Relaxed structures from a DFT study of an adatom of Ti on free-standing monolayer 2H-WS2

They can include metastable forms and reference structures, such as a clean host or a free molecule. Learned potentials proposed many of the starting structures, and made any amorphous part.

A slab (S72TiW36, net moment 2 μB), relaxed in HSE06:
109
Lattice="18.9535 0 0 -9.4768 16.4142 0 0 0 19" pbc="T T F"
S 3.16 1.823 7.144
S 6.318 1.823 7.137
S 9.476 1.823 7.137
S 12.633 1.823 7.144
S 15.792 1.821 7.15
S -1.58 4.557 7.14
S 1.579 4.559 7.137
S 4.739 4.558 7.136
S 7.897 4.558 7.137
S 11.054 4.558 7.136
S 14.214 4.56 7.137
S -3.16 7.294 7.136
S -0.001 7.294 7.136
S 3.157 7.294 7.137
S 6.318 7.292 7.144
S 9.475 7.292 7.144
S 12.636 7.294 7.138
S -4.74 10.03 7.14
S -1.58 10.03 7.135
S 1.58 10.03 7.14
S 7.896 10.02 7.144
S -3.159 12.765 7.137
S -0.001 12.765 7.137
S 3.159 12.768 7.15
S -7.89 15.506 7.144
S -4.738 15.503 7.144
S -1.58 15.503 7.136
S 1.578 15.503 7.144
S 4.73 15.506 7.144
S 0.001 1.82 7.15
S 4.74 10.03 7.15
S 11.053 10.03 7.15
S -6.32 12.768 7.15
S 6.324 12.769 7.184
S 9.469 12.769 7.185
S 7.897 15.494 7.185
W 0.033 0.003 8.713
W 3.16 0 8.706
W 6.323 0.002 8.696
W 9.471 0.002 8.695
W 12.633 0 8.705
W 15.761 0.004 8.713
W -1.58 2.739 8.704
W 1.581 2.742 8.698
W 4.743 2.738 8.696
W 7.897 2.735 8.694
W 11.05 2.738 8.696
W 14.212 2.742 8.698
W -3.159 5.473 8.694
W -0.001 5.473 8.694
W 3.16 5.469 8.694
W 6.317 5.464 8.696
W 9.476 5.464 8.696
W 12.633 5.469 8.694
W -4.737 8.205 8.694
W -1.58 8.206 8.692
W 1.576 8.205 8.694
W 4.733 8.2 8.699
W 7.896 8.204 8.706
W 11.06 8.2 8.699
W -6.315 10.94 8.704
W -3.158 10.94 8.694
W -0.002 10.94 8.694
W 3.154 10.939 8.704
W 6.33 10.911 8.713
W 9.463 10.91 8.714
W -7.878 13.704 8.714
W -4.732 13.676 8.699
W -1.58 13.679 8.694
W 1.571 13.676 8.698
W 4.718 13.703 8.713
W 7.896 13.678 8.746
S 0.008 1.839 10.259
S 3.165 1.832 10.255
S 6.319 1.824 10.253
S 9.474 1.824 10.253
S 12.628 1.832 10.255
S 15.785 1.839 10.259
S -1.58 4.567 10.253
S 1.579 4.565 10.252
S 4.738 4.558 10.253
S 7.896 4.556 10.253
S 11.055 4.558 10.253
S 14.214 4.565 10.252
S -3.158 7.295 10.251
S -0.002 7.295 10.251
S 3.153 7.29 10.252
S 6.312 7.284 10.255
S 9.481 7.284 10.255
S 12.64 7.29 10.253
S -4.732 10.026 10.253
S -1.58 10.029 10.251
S 1.571 10.026 10.253
S 4.728 10.014 10.259
S 7.896 10.008 10.279
S 11.065 10.014 10.26
S 6.269 12.738 10.279
S 9.525 12.737 10.28
S -6.3 12.765 10.259
S -3.154 12.763 10.252
S -0.006 12.763 10.252
S 3.14 12.765 10.259
S -7.879 15.512 10.279
S -4.728 15.502 10.255
S -1.58 15.501 10.253
S 1.567 15.502 10.255
S 4.719 15.512 10.278
S 7.896 15.558 10.279
Ti 7.896 13.68 11.865

A slab (S72TiW36, charge -1, net moment 5 μB), relaxed in r2SCAN+rVV10:
109
Lattice="19.0199 0 0 -9.5099 16.4717 0 0 0 19" pbc="T T F"
S -0.001 1.822 7.196
S 3.169 1.827 7.189
S 6.339 1.829 7.185
S 9.511 1.829 7.185
S 12.682 1.826 7.19
S 15.852 1.821 7.195
S -1.585 4.57 7.189
S 1.584 4.575 7.187
S 4.754 4.575 7.185
S 7.925 4.575 7.184
S 11.096 4.575 7.185
S 14.266 4.574 7.187
S -3.17 7.321 7.187
S 0 7.321 7.187
S 3.17 7.322 7.187
S 6.342 7.323 7.19
S 9.508 7.323 7.19
S 12.68 7.322 7.187
S -4.76 10.069 7.19
S -1.585 10.066 7.187
S 1.59 10.069 7.19
S 4.761 10.071 7.196
S 7.924 10.063 7.193
S 11.088 10.07 7.196
S -6.348 12.814 7.196
S -3.171 12.811 7.187
S 0.002 12.811 7.187
S 3.178 12.815 7.196
S 6.353 12.817 7.223
S 9.497 12.818 7.224
S 7.925 15.542 7.222
S -7.924 15.557 7.192
S -4.759 15.557 7.19
S -1.585 15.556 7.185
S 1.589 15.557 7.189
S 4.755 15.556 7.194
W 6.342 0 8.748
W 9.509 0 8.748
W 4.756 2.746 8.748
W 7.925 2.745 8.746
W 11.094 2.746 8.748
W -3.169 5.491 8.75
W -0.001 5.491 8.75
W 3.17 5.49 8.748
W 6.34 5.488 8.748
W 9.511 5.487 8.748
W 12.68 5.49 8.749
W -1.585 8.236 8.749
W 1.584 8.237 8.75
W -1.585 13.726 8.749
W 3.169 0 8.756
W 12.681 -0.001 8.756
W 1.586 2.748 8.752
W 14.265 2.747 8.752
W 17.434 2.742 8.758
W -4.754 8.236 8.75
W 4.754 8.234 8.752
W 7.925 8.235 8.757
W 11.097 8.234 8.752
W -3.17 10.98 8.75
W 0 10.98 8.75
W 3.173 10.983 8.759
W 6.351 10.969 8.764
W 9.498 10.969 8.763
W 12.677 10.982 8.759
W -7.921 13.742 8.763
W -4.753 13.725 8.752
W 1.583 13.727 8.752
W 4.752 13.74 8.764
W 7.924 13.726 8.789
W -9.495 16.467 8.763
W 6.327 16.468 8.763
S 0.006 1.837 10.32
S 3.173 1.833 10.314
S 6.341 1.831 10.31
S 9.509 1.83 10.31
S 12.677 1.833 10.314
S 15.845 1.837 10.322
S -1.585 4.576 10.314
S 1.585 4.578 10.313
S 4.755 4.575 10.311
S 7.925 4.573 10.31
S 11.095 4.575 10.311
S 14.265 4.578 10.313
S -3.169 7.321 10.313
S -0.001 7.321 10.312
S 3.167 7.319 10.313
S 6.339 7.315 10.315
S 9.511 7.315 10.315
S 12.683 7.319 10.313
S -4.754 10.065 10.314
S -1.585 10.065 10.313
S 1.584 10.066 10.314
S 4.751 10.057 10.321
S 7.925 10.054 10.339
S 11.097 10.057 10.322
S -6.332 12.813 10.322
S -3.168 12.81 10.313
S -0.002 12.81 10.313
S 3.161 12.813 10.322
S -7.916 15.562 10.339
S -4.751 15.558 10.314
S -1.585 15.557 10.311
S 1.581 15.559 10.315
S 4.747 15.562 10.338
S 6.291 12.781 10.417
S 9.561 12.781 10.418
S 7.926 15.614 10.416
Ti 7.927 13.727 11.816

A slab (S72TiW36, charge -1, net moment 1 μB), relaxed in r2SCAN+rVV10:
109
Lattice="19.0199 0 0 -9.5099 16.4717 0 0 0 19" pbc="T T F"
S 3.164 1.823 7.403
S 6.337 1.823 7.377
S 9.513 1.823 7.377
S 12.686 1.823 7.404
S 1.577 4.572 7.403
S 4.751 4.572 7.371
S 7.925 4.571 7.364
S 11.099 4.572 7.371
S 14.273 4.572 7.404
S -3.165 7.305 7.395
S -0.005 7.305 7.394
S 3.163 7.32 7.377
S 6.337 7.322 7.364
S 9.513 7.322 7.364
S 12.687 7.32 7.377
S -4.753 10.066 7.383
S -1.585 10.061 7.387
S 1.583 10.067 7.383
S 4.751 10.071 7.377
S 7.925 10.07 7.371
S 11.099 10.071 7.377
S -6.351 12.822 7.394
S -3.174 12.813 7.388
S 0.004 12.813 7.388
S 3.181 12.822 7.395
S 6.338 12.819 7.403
S 9.512 12.819 7.403
S -4.77 15.559 7.394
S -1.585 15.553 7.383
S 1.6 15.559 7.395
S 0.003 1.832 7.467
S 15.847 1.831 7.468
S -1.585 4.521 7.452
S -7.972 15.583 7.452
S 4.801 15.583 7.452
S 7.924 15.551 7.466
W 4.763 2.749 8.945
W 7.925 2.744 8.932
W 11.087 2.749 8.945
W 3.178 5.495 8.945
W 6.342 5.491 8.926
W 9.508 5.491 8.927
W 12.672 5.495 8.945
W -4.752 8.237 8.947
W 1.582 8.237 8.946
W 4.755 8.235 8.932
W 7.925 8.233 8.926
W 11.095 8.235 8.932
W -6.337 10.982 8.947
W -3.17 10.98 8.947
W 0 10.981 8.947
W 3.167 10.982 8.947
W 6.34 10.971 8.945
W 9.51 10.971 8.945
W -1.585 13.725 8.947
W -3.17 16.467 8.947
W 0 16.468 8.947
W 3.176 0.007 8.973
W 12.674 0.008 8.974
W 15.912 0.033 9.025
W 18.957 0.034 9.024
W 17.436 2.676 9.025
W 1.623 2.765 8.985
W 14.227 2.766 8.986
W 0.009 5.49 8.973
W 15.84 5.49 8.973
W -1.585 8.233 8.955
W -4.757 13.727 8.955
W 1.587 13.727 8.955
W 4.759 13.717 8.973
W 7.926 13.682 8.986
W 11.091 13.717 8.973
S 3.216 1.837 10.534
S 6.351 1.832 10.502
S 9.499 1.832 10.502
S 12.633 1.837 10.535
S -1.585 4.568 10.535
S 1.614 4.61 10.534
S 4.77 4.584 10.502
S 7.925 4.578 10.489
S 11.079 4.584 10.502
S 14.235 4.611 10.534
S -3.172 7.33 10.522
S 0.002 7.33 10.522
S 3.178 7.328 10.502
S 6.343 7.318 10.489
S 9.507 7.319 10.489
S 12.672 7.328 10.502
S 7.925 10.047 10.502
S -4.754 10.066 10.51
S -1.585 10.068 10.511
S 1.584 10.066 10.51
S 4.752 10.054 10.502
S 11.098 10.054 10.502
S -6.333 12.804 10.522
S -3.168 12.809 10.511
S -0.002 12.809 10.511
S 3.163 12.804 10.522
S 6.323 12.767 10.534
S 9.527 12.767 10.534
S -7.932 15.56 10.533
S -4.745 15.553 10.522
S -1.585 15.555 10.51
S 1.575 15.553 10.523
S 4.761 15.559 10.534
S 0.171 1.928 10.75
S 15.677 1.929 10.753
S 7.925 15.359 10.75
Ti 17.434 0.916 11.636

A slab (S72TiW36, charge -1, net moment 5 μB), relaxed in HSE06:
109
Lattice="18.9535 0 0 -9.4768 16.4142 0 0 0 19" pbc="T T F"
S 0 1.813 7.206
S 3.158 1.821 7.198
S 6.317 1.823 7.193
S 9.478 1.823 7.193
S 12.637 1.82 7.198
S 15.795 1.813 7.206
S -1.579 4.554 7.197
S 1.579 4.559 7.194
S 4.738 4.56 7.193
S 7.897 4.56 7.193
S 11.057 4.56 7.193
S 14.216 4.559 7.194
S -3.159 7.295 7.194
S 0 7.295 7.194
S 3.159 7.297 7.195
S 6.32 7.298 7.199
S 9.475 7.298 7.198
S 12.636 7.297 7.194
S -4.743 10.034 7.198
S -1.579 10.031 7.194
S 1.585 10.034 7.198
S 4.748 10.037 7.206
S 7.897 10.028 7.203
S 11.047 10.037 7.206
S -6.328 12.772 7.206
S -3.16 12.766 7.195
S 0.002 12.766 7.195
S 3.169 12.772 7.206
S 6.332 12.774 7.234
S 9.463 12.775 7.234
S -7.894 15.504 7.203
S -4.741 15.503 7.198
S -1.579 15.502 7.193
S 1.583 15.503 7.198
S 4.736 15.504 7.203
S 7.897 15.487 7.234
W 7.898 2.736 8.75
W 3.16 0.001 8.761
W 6.32 0.001 8.752
W 9.475 0.001 8.752
W 12.635 0.001 8.761
W -1.579 2.733 8.762
W 1.58 2.739 8.755
W 4.74 2.738 8.752
W 11.055 2.738 8.752
W 14.214 2.739 8.755
W -3.158 5.472 8.752
W -0.001 5.472 8.752
W 3.159 5.472 8.752
W 6.317 5.469 8.752
W 9.478 5.469 8.752
W 12.636 5.472 8.751
W -4.737 8.208 8.752
W -1.579 8.207 8.751
W 1.579 8.208 8.753
W 4.736 8.205 8.756
W 7.898 8.206 8.761
W 11.059 8.205 8.755
W -6.32 10.944 8.762
W -3.159 10.942 8.753
W 0 10.942 8.753
W 3.161 10.944 8.762
W 6.333 10.929 8.768
W 9.462 10.929 8.768
W -7.893 13.699 8.768
W -4.735 13.678 8.755
W -1.579 13.678 8.752
W 1.577 13.678 8.756
W 4.734 13.698 8.768
W 7.897 13.679 8.8
W -9.457 16.408 8.768
W 6.299 16.408 8.768
S 0.006 1.831 10.318
S 3.163 1.829 10.313
S 6.319 1.825 10.309
S 9.476 1.825 10.309
S 12.632 1.829 10.314
S 15.789 1.831 10.319
S -1.579 4.562 10.312
S 1.58 4.563 10.312
S 4.738 4.56 10.31
S 7.898 4.558 10.309
S 11.057 4.56 10.31
S 14.215 4.563 10.311
S -3.158 7.296 10.31
S -0.001 7.296 10.31
S 3.156 7.294 10.312
S 6.316 7.289 10.314
S 9.479 7.289 10.314
S 12.639 7.294 10.312
S -4.736 10.03 10.312
S -1.579 10.03 10.31
S 1.578 10.03 10.312
S 4.736 10.022 10.319
S 7.897 10.016 10.341
S 11.059 10.022 10.319
S -6.309 12.769 10.319
S -3.156 12.765 10.312
S -0.003 12.765 10.312
S 3.15 12.769 10.319
S -7.884 15.51 10.341
S -4.732 15.504 10.314
S -1.579 15.502 10.31
S 1.573 15.504 10.314
S 4.726 15.51 10.341
S 6.258 12.732 10.422
S 9.537 12.732 10.423
S 7.897 15.572 10.422
Ti 7.898 13.68 11.807

A slab (S72TiW36, charge -2, net moment 2 μB), relaxed in r2SCAN+rVV10:
109
Lattice="19.0199 0 0 -9.5099 16.4717 0 0 0 19" pbc="T T F"
S 7.925 4.573 7.341
S 6.338 7.321 7.34
S 9.513 7.322 7.344
S 0.002 1.83 7.441
S 3.163 1.821 7.378
S 6.34 1.824 7.357
S 9.515 1.822 7.356
S 12.696 1.827 7.394
S -1.587 4.511 7.445
S 1.574 4.572 7.379
S 4.749 4.571 7.35
S 11.1 4.572 7.352
S 14.272 4.573 7.386
S -3.163 7.304 7.381
S -0.006 7.302 7.375
S 3.165 7.322 7.356
S 12.688 7.32 7.36
S -4.753 10.066 7.367
S -1.585 10.061 7.369
S 1.583 10.068 7.365
S 4.751 10.073 7.355
S 7.926 10.071 7.352
S 11.099 10.072 7.36
S -6.35 12.825 7.38
S -3.173 12.812 7.369
S 0.005 12.814 7.369
S 3.184 12.824 7.378
S 6.346 12.825 7.393
S 9.513 12.817 7.384
S -7.982 15.586 7.446
S -4.774 15.56 7.375
S -1.584 15.553 7.365
S 1.604 15.561 7.379
S 4.806 15.585 7.443
S 15.851 1.826 7.455
S 7.922 15.559 7.453
W 9.509 -0.002 8.927
W 4.759 2.745 8.921
W 7.931 2.748 8.909
W 11.083 2.749 8.925
W 3.172 5.494 8.921
W 6.343 5.492 8.903
W 9.506 5.49 8.905
W 12.672 5.493 8.927
W -4.751 8.235 8.929
W -1.578 8.235 8.937
W 1.579 8.235 8.925
W 4.761 8.238 8.909
W 7.923 8.231 8.904
W 11.097 8.236 8.912
W -6.338 10.984 8.929
W -3.168 10.982 8.929
W -0.002 10.981 8.928
W 3.168 10.981 8.926
W 6.338 10.968 8.924
W 9.509 10.972 8.926
W -4.752 13.731 8.937
W -1.585 13.724 8.928
W 1.589 13.728 8.937
W -3.173 16.466 8.925
W 3.174 0.011 8.954
W 12.676 0.007 8.959
W 15.912 0.034 9.021
W 18.944 0.05 9.021
W 17.442 2.656 9.021
W 1.623 2.765 8.954
W 14.243 2.778 8.973
W 0.012 5.489 8.954
W 15.832 5.489 8.959
W 4.759 13.719 8.959
W 7.945 13.69 8.97
W 11.084 13.71 8.958
S 3.213 1.839 10.512
S 6.352 1.835 10.477
S 9.499 1.833 10.482
S 12.637 1.842 10.513
S -1.583 4.567 10.517
S 1.615 4.606 10.511
S 4.768 4.583 10.474
S 7.923 4.579 10.467
S 11.077 4.584 10.481
S 14.232 4.616 10.523
S -3.169 7.332 10.503
S 0.004 7.327 10.502
S 3.181 7.327 10.476
S 6.343 7.316 10.467
S 9.506 7.318 10.466
S 12.672 7.328 10.482
S 7.924 10.045 10.48
S -4.754 10.066 10.49
S -1.584 10.069 10.492
S 1.584 10.065 10.487
S 4.752 10.055 10.481
S 11.098 10.055 10.481
S -6.33 12.805 10.503
S -3.166 12.809 10.493
S -0.002 12.809 10.492
S 3.163 12.801 10.503
S 6.33 12.768 10.511
S 9.529 12.761 10.523
S -7.931 15.561 10.517
S -4.747 15.556 10.502
S -1.586 15.555 10.488
S 1.573 15.554 10.504
S 4.757 15.557 10.524
S 0.155 1.921 10.734
S 7.919 15.357 10.748
S 15.673 1.926 10.753
Ti 17.422 0.908 11.66

A slab (S72TiW36, charge -2, net moment 4 μB), relaxed in r2SCAN+rVV10:
109
Lattice="19.0199 0 0 -9.5099 16.4717 0 0 0 19" pbc="T T F"
S 0.009 1.818 7.21
S 3.172 1.832 7.169
S 6.341 1.831 7.167
S 9.515 1.828 7.161
S 12.694 1.828 7.176
S 15.858 1.824 7.182
S -1.581 4.555 7.188
S 1.584 4.57 7.172
S 4.758 4.571 7.165
S 7.928 4.572 7.159
S 11.103 4.571 7.164
S 14.272 4.565 7.174
S -3.167 7.317 7.166
S -0.001 7.313 7.165
S 3.17 7.318 7.161
S 6.342 7.319 7.155
S 9.513 7.318 7.159
S 12.684 7.316 7.162
S -4.757 10.067 7.167
S -1.587 10.064 7.163
S 1.585 10.066 7.161
S 4.755 10.066 7.16
S 7.929 10.063 7.164
S 11.094 10.065 7.168
S -6.354 12.82 7.181
S -3.178 12.815 7.167
S -0.001 12.812 7.163
S 3.175 12.814 7.165
S 6.344 12.814 7.172
S 9.508 12.807 7.171
S -7.959 15.579 7.226
S -4.77 15.562 7.179
S -1.588 15.555 7.166
S 1.588 15.555 7.167
S 4.772 15.561 7.187
S 7.939 15.552 7.21
W 3.176 0.035 8.745
W 6.341 0.002 8.728
W 9.51 0.002 8.724
W 4.755 2.743 8.73
W 7.933 2.745 8.722
W 11.094 2.741 8.726
W 14.278 2.74 8.742
W 1.614 2.75 8.744
W -3.171 5.493 8.732
W 0.005 5.491 8.737
W 3.172 5.492 8.724
W 6.348 5.495 8.719
W 9.511 5.488 8.719
W 12.684 5.491 8.726
W -1.582 8.234 8.725
W 1.581 8.234 8.721
W 4.761 8.233 8.718
W 7.924 8.226 8.719
W 11.099 8.228 8.722
W 14.264 8.231 8.724
W -3.168 10.985 8.725
W -0.002 10.981 8.722
W 3.169 10.983 8.721
W 6.338 10.976 8.724
W 9.508 10.98 8.731
W 12.678 10.979 8.728
W -4.757 13.727 8.736
W -1.588 13.722 8.725
W 1.587 13.722 8.725
W 4.755 13.72 8.737
W 7.932 13.699 8.745
W 11.067 13.709 8.745
W 3.168 16.468 8.732
W 15.862 0.007 8.76
W 18.975 0.023 8.793
W 17.432 2.727 8.76
S 3.187 1.843 10.318
S 6.35 1.834 10.286
S 9.511 1.829 10.286
S 12.678 1.829 10.292
S 15.845 1.831 10.333
S -1.587 4.584 10.299
S 1.597 4.592 10.3
S 4.765 4.581 10.283
S 7.928 4.575 10.28
S 11.096 4.575 10.282
S 14.264 4.578 10.294
S -3.168 7.326 10.288
S 0.002 7.325 10.289
S 3.173 7.324 10.28
S 6.341 7.319 10.281
S 9.51 7.317 10.28
S 12.681 7.318 10.286
S -4.753 10.064 10.285
S -1.585 10.065 10.284
S 1.585 10.066 10.281
S 4.752 10.061 10.281
S 7.924 10.052 10.284
S 11.095 10.056 10.286
S -6.342 12.804 10.294
S -3.169 12.81 10.288
S -0.001 12.81 10.284
S 3.166 12.805 10.289
S 6.33 12.791 10.299
S 9.506 12.789 10.317
S -7.914 15.553 10.333
S -4.749 15.56 10.295
S -1.583 15.553 10.285
S 1.58 15.552 10.287
S 4.743 15.552 10.3
S 0.024 1.922 10.407
S 7.852 15.487 10.411
Ti 18.946 0.042 11.845

A slab (S72TiW36, charge -2, net moment 6 μB), relaxed in r2SCAN+rVV10:
109
Lattice="19.0199 0 0 -9.5099 16.4717 0 0 0 19" pbc="T T F"
S 0 1.82 7.18
S 3.167 1.827 7.171
S 6.338 1.829 7.166
S 9.512 1.829 7.166
S 12.683 1.827 7.171
S 15.851 1.82 7.179
S -1.585 4.569 7.173
S 1.583 4.573 7.17
S 4.755 4.575 7.167
S 7.925 4.577 7.166
S 11.095 4.575 7.167
S 14.267 4.573 7.17
S -3.17 7.32 7.17
S 0.001 7.32 7.17
S 3.171 7.323 7.171
S 6.342 7.323 7.171
S 9.509 7.323 7.171
S 12.68 7.323 7.17
S -4.76 10.069 7.173
S -1.585 10.067 7.17
S 1.589 10.069 7.173
S 4.763 10.07 7.18
S 7.925 10.067 7.177
S 11.087 10.07 7.179
S -6.349 12.816 7.18
S -3.172 12.811 7.17
S 0.002 12.811 7.17
S 3.178 12.816 7.179
S 6.35 12.816 7.206
S 9.499 12.816 7.208
S 7.925 15.544 7.207
S -7.927 15.555 7.177
S -4.76 15.556 7.172
S -1.585 15.556 7.167
S 1.589 15.556 7.171
S 4.758 15.555 7.178
W 3.168 -0.001 8.736
W 6.341 -0.001 8.727
W 9.508 -0.001 8.727
W 12.681 -0.001 8.735
W 1.586 2.746 8.733
W 4.755 2.746 8.727
W 7.925 2.745 8.725
W 11.095 2.746 8.727
W 14.265 2.746 8.732
W 17.434 2.743 8.739
W -3.168 5.49 8.73
W -0.002 5.49 8.73
W 3.17 5.49 8.729
W 6.339 5.489 8.727
W 9.511 5.488 8.727
W 12.679 5.49 8.728
W -4.754 8.238 8.73
W -1.585 8.236 8.73
W 1.584 8.238 8.731
W 4.755 8.234 8.733
W 7.925 8.236 8.736
W 11.096 8.234 8.733
W -3.171 10.98 8.731
W 0.001 10.98 8.73
W 3.171 10.982 8.738
W 6.35 10.971 8.746
W 9.5 10.97 8.746
W 12.677 10.982 8.739
W -7.922 13.739 8.746
W -4.754 13.726 8.733
W -1.585 13.727 8.728
W 1.584 13.727 8.732
W 4.752 13.738 8.746
W -9.498 16.466 8.746
W 6.328 16.468 8.746
W 7.924 13.726 8.77
S 0.006 1.836 10.301
S 3.174 1.833 10.292
S 6.34 1.83 10.286
S 9.51 1.83 10.285
S 12.676 1.833 10.292
S 15.844 1.837 10.302
S -1.585 4.576 10.293
S 1.584 4.578 10.291
S 4.756 4.574 10.288
S 7.925 4.574 10.286
S 11.094 4.574 10.288
S 14.265 4.578 10.291
S -3.17 7.32 10.29
S 0 7.32 10.29
S 3.168 7.319 10.291
S 6.339 7.315 10.292
S 9.511 7.315 10.292
S 12.683 7.319 10.291
S -4.754 10.065 10.293
S -1.585 10.066 10.291
S 1.583 10.065 10.293
S 4.752 10.057 10.301
S 7.925 10.055 10.317
S 11.097 10.057 10.301
S -6.331 12.813 10.301
S -3.168 12.81 10.291
S -0.002 12.81 10.291
S 3.161 12.813 10.301
S -7.917 15.561 10.318
S -4.751 15.558 10.292
S -1.585 15.558 10.288
S 1.58 15.559 10.292
S 4.747 15.561 10.316
S 6.295 12.785 10.385
S 9.556 12.783 10.392
S 7.924 15.609 10.39
Ti 7.922 13.725 11.834

A slab (S72TiW36, charge -2, net moment 2 μB), relaxed in r2SCAN+rVV10:
109
Lattice="19.0199 0 0 -9.5099 16.4717 0 0 0 19" pbc="T T F"
S 3.173 1.83 7.115
S 6.338 1.831 7.119
S 9.51 1.828 7.107
S 12.682 1.831 7.119
S 15.847 1.83 7.115
S -1.583 4.564 7.129
S 1.583 4.564 7.13
S 4.757 4.57 7.119
S 7.924 4.573 7.112
S 11.096 4.573 7.111
S 14.263 4.57 7.119
S -3.17 7.318 7.115
S 0 7.314 7.112
S 3.17 7.318 7.115
S 6.34 7.319 7.107
S 9.51 7.319 7.112
S 12.68 7.319 7.107
S -4.755 10.064 7.115
S -1.586 10.063 7.113
S 1.586 10.063 7.113
S 4.755 10.064 7.115
S 7.929 10.064 7.119
S 11.091 10.064 7.119
S -6.347 12.815 7.13
S -3.174 12.812 7.112
S 0 12.811 7.113
S 3.174 12.812 7.112
S 6.347 12.816 7.13
S 9.51 12.806 7.115
S -4.764 15.557 7.13
S -1.586 15.555 7.115
S 1.585 15.555 7.115
S 4.764 15.557 7.13
S 0 1.811 7.163
S -7.94 15.563 7.163
S 7.94 15.563 7.163
W 3.178 0.032 8.694
W 6.344 -0.001 8.676
W 9.51 0.006 8.67
W 12.676 -0.001 8.676
W 15.842 0.031 8.694
W 1.618 2.734 8.694
W 4.748 2.739 8.681
W 7.935 2.742 8.671
W 11.085 2.742 8.671
W 14.272 2.739 8.681
W 17.401 2.734 8.694
W 0 5.497 8.683
W 3.174 5.491 8.676
W 6.344 5.498 8.671
W 9.51 5.488 8.669
W 12.676 5.498 8.671
W 15.846 5.491 8.676
W -1.578 8.231 8.672
W 1.578 8.231 8.672
W 4.763 8.23 8.67
W 7.918 8.226 8.671
W 11.101 8.226 8.671
W 14.257 8.23 8.67
W -3.169 10.986 8.672
W 0 10.979 8.67
W 3.169 10.986 8.672
W 6.339 10.974 8.676
W 9.51 10.987 8.681
W 12.681 10.974 8.676
W -4.747 13.72 8.683
W -1.591 13.72 8.672
W 1.591 13.72 8.672
W 4.747 13.72 8.683
W 7.95 13.701 8.694
W 11.07 13.7 8.694
W -9.51 16.47 8.741
S 6.348 1.833 10.233
S 9.51 1.828 10.235
S 12.672 1.833 10.232
S -1.591 4.585 10.239
S 1.591 4.585 10.239
S 4.763 4.578 10.233
S 7.927 4.574 10.228
S 11.093 4.574 10.228
S 14.257 4.578 10.233
S -3.171 7.323 10.229
S 0 7.325 10.237
S 3.171 7.323 10.23
S 6.34 7.319 10.235
S 9.51 7.317 10.228
S 12.68 7.318 10.235
S -4.752 10.06 10.23
S -1.585 10.064 10.228
S 1.585 10.064 10.229
S 4.752 10.06 10.23
S 7.925 10.055 10.233
S 11.095 10.055 10.233
S -6.333 12.798 10.239
S -3.165 12.806 10.237
S 0 12.809 10.228
S 3.165 12.806 10.238
S 6.333 12.798 10.24
S -4.742 15.554 10.24
S -1.58 15.553 10.23
S 1.58 15.553 10.23
S 4.742 15.554 10.24
S 3.186 1.838 10.27
S 15.834 1.837 10.27
S 0 1.878 10.281
S 9.51 12.791 10.27
S -7.883 15.53 10.281
S 7.883 15.53 10.282
Ti 0.001 -0.001 11.893

A slab (S72TiW36, charge -2, net moment 4 μB), relaxed in HSE06:
109
Lattice="18.9535 0 0 -9.4768 16.4142 0 0 0 19" pbc="T T F"
S 0.001 1.809 7.181
S 3.157 1.819 7.172
S 6.317 1.822 7.165
S 9.479 1.823 7.165
S 12.638 1.819 7.17
S 15.796 1.812 7.18
S -1.579 4.552 7.171
S 1.579 4.556 7.169
S 4.739 4.56 7.166
S 7.897 4.561 7.165
S 11.057 4.559 7.165
S 14.217 4.558 7.167
S -3.16 7.294 7.167
S 0.002 7.295 7.168
S 3.16 7.297 7.168
S 6.321 7.298 7.171
S 9.474 7.3 7.171
S 12.633 7.298 7.168
S -4.746 10.037 7.171
S -1.581 10.033 7.168
S 1.586 10.034 7.171
S 4.751 10.038 7.182
S 7.897 10.032 7.179
S 11.044 10.038 7.179
S -6.331 12.774 7.181
S -3.163 12.766 7.168
S 0.002 12.767 7.168
S 3.17 12.773 7.18
S 6.328 12.768 7.202
S 9.46 12.779 7.214
S -7.897 15.503 7.178
S -4.742 15.503 7.171
S -1.58 15.502 7.165
S 1.586 15.502 7.171
S 4.743 15.499 7.18
S 7.898 15.491 7.205
W 3.16 -0.001 8.733
W 6.32 -0.001 8.721
W 9.476 0 8.721
W 12.638 0 8.731
W -1.578 2.732 8.733
W 1.58 2.736 8.727
W 4.74 2.738 8.722
W 7.897 2.736 8.718
W 11.057 2.737 8.72
W 14.213 2.737 8.726
W -3.157 5.47 8.723
W -0.001 5.47 8.723
W 3.161 5.471 8.722
W 6.317 5.47 8.721
W 9.478 5.469 8.721
W 12.635 5.47 8.721
W -4.738 8.21 8.723
W -1.58 8.207 8.721
W 1.581 8.208 8.723
W 4.738 8.204 8.727
W 7.896 8.208 8.732
W 11.056 8.208 8.726
W -3.161 10.943 8.723
W 0.002 10.942 8.723
W 3.162 10.945 8.733
W 6.334 10.934 8.742
W 9.464 10.931 8.742
W 12.629 10.945 8.734
W -7.893 13.702 8.743
W -4.738 13.68 8.727
W -1.58 13.679 8.721
W 1.578 13.679 8.726
W 4.741 13.688 8.743
W -9.459 16.403 8.744
W 6.309 16.411 8.743
W 7.88 13.684 8.769
S 0.007 1.828 10.29
S 3.163 1.828 10.282
S 6.32 1.823 10.275
S 9.477 1.825 10.274
S 12.631 1.828 10.281
S 15.789 1.832 10.289
S -1.58 4.561 10.28
S 1.58 4.561 10.279
S 4.74 4.559 10.277
S 7.897 4.558 10.274
S 11.057 4.558 10.276
S 14.216 4.563 10.279
S -3.159 7.294 10.277
S 0 7.296 10.277
S 3.156 7.293 10.28
S 6.317 7.288 10.282
S 9.479 7.29 10.281
S 12.637 7.294 10.278
S -4.738 10.032 10.28
S -1.581 10.031 10.277
S 1.579 10.029 10.28
S 4.737 10.023 10.288
S 7.898 10.017 10.31
S 11.057 10.022 10.291
S -6.311 12.77 10.29
S -3.157 12.765 10.279
S -0.003 12.766 10.279
S 3.15 12.769 10.289
S -7.884 15.509 10.314
S -4.731 15.505 10.283
S -1.579 15.503 10.276
S 1.575 15.504 10.28
S 4.73 15.508 10.307
S 6.27 12.74 10.376
S 9.531 12.733 10.393
S 7.892 15.565 10.386
Ti 7.911 13.681 11.835
